Relaxed structures: TiCo6Si6

In TiCo6Si6, one Si atom in 18 (site 1 of 3) was replaced by Ga or Sb. All runs used one cell of 39 atoms, in which the atoms and the lattice relaxed.

TiCo6Si6 (P-31m), spin-polarized, relaxed in PBEsol:
{"group": "P-31m", "cell": {"a": 4.806, "c": 7.403}, "sites": [["Co", "6k", 0, 0.4994, 0.2493], ["Si", "2c", "1/3", "2/3", 0], ["Si", "2d", "1/3", "2/3", 0.5], ["Si", "2e", 0, 0, 0.338], ["Ti", "1a", 0, 0, 0]]}

Ga substituting for Si (site 1 of 3) in TiCo6Si6 (P-31m), 1 in 18, spin-polarized, relaxed in PBEsol:
{"group": "R32", "cell": {"a": 8.333, "c": 22.297}, "sites": [["Co", "18f", 0.0004, 0.1666, 0.0839], ["Co", "18f", 0.0019, 0.1688, 0.4141], ["Co", "18f", 0.0034, 0.1684, 0.7509], ["Ga", "3b", 0, 0, 0.5], ["Si", "3a", 0, 0, 0], ["Si", "6c", 0, 0, 0.1666], ["Si", "6c", 0, 0, 0.332], ["Si", "9d", 0, 0.3315, 0], ["Si", "9e", 0, 0.3296, 0.5], ["Si", "18f", 0.0004, 0.6682, 0.6127], ["Ti", "9e", 0, 0.6616, 0.5]]}

Ga substituting for Si (site 1 of 3) in TiCo6Si6 (P-31m), 1 in 18, spin-polarized, relaxed in HSE06 (doubtful):
{"group": "R32", "cell": {"a": 8.352, "c": 22.078}, "sites": [["Co", "18f", 0.0025, 0.1675, 0.0842], ["Co", "18f", 0.0038, 0.1702, 0.414], ["Co", "18f", 0.006, 0.1696, 0.7513], ["Ga", "3b", 0, 0, 0.5], ["Si", "3a", 0, 0, 0], ["Si", "6c", 0, 0, 0.1666], ["Si", "6c", 0, 0, 0.332], ["Si", "9d", 0, 0.3317, 0], ["Si", "9e", 0, 0.3298, 0.5], ["Si", "18f", 0.0004, 0.6686, 0.6132], ["Ti", "9e", 0, 0.6616, 0.5]]}

Sb substituting for Si (site 1 of 3) in TiCo6Si6 (P-31m), 1 in 18, spin-polarized, relaxed in PBEsol:
{"group": "R32", "cell": {"a": 8.374, "c": 22.413}, "sites": [["Co", "18f", 0.0005, 0.1662, 0.916], ["Co", "18f", 0.0022, 0.1715, 0.412], ["Co", "18f", 0.0037, 0.1682, 0.7509], ["Sb", "3b", 0, 0, 0.5], ["Si", "3a", 0, 0, 0], ["Si", "6c", 0, 0, 0.1667], ["Si", "6c", 0, 0, 0.3315], ["Si", "9d", 0, 0.3281, 0], ["Si", "9e", 0, 0.3381, 0.5], ["Si", "18f", 0.0003, 0.6672, 0.0538], ["Ti", "9e", 0, 0.6593, 0.5]]}

Sb substituting for Si (site 1 of 3) in TiCo6Si6 (P-31m), 1 in 18, spin-polarized, relaxed in HSE06 (doubtful):
{"group": "R32", "cell": {"a": 8.381, "c": 22.234}, "sites": [["Co", "18f", 0.0028, 0.1674, 0.584], ["Co", "18f", 0.0045, 0.1722, 0.912], ["Co", "18f", 0.0069, 0.1701, 0.2514], ["Sb", "3a", 0, 0, 0], ["Si", "3b", 0, 0, 0.5], ["Si", "6c", 0, 0, 0.1689], ["Si", "6c", 0, 0, 0.3335], ["Si", "9d", 0, 0.3367, 0], ["Si", "9e", 0, 0.329, 0.5], ["Si", "18f", 0.0006, 0.6682, 0.5533], ["Ti", "9d", 0, 0.6569, 0]]}
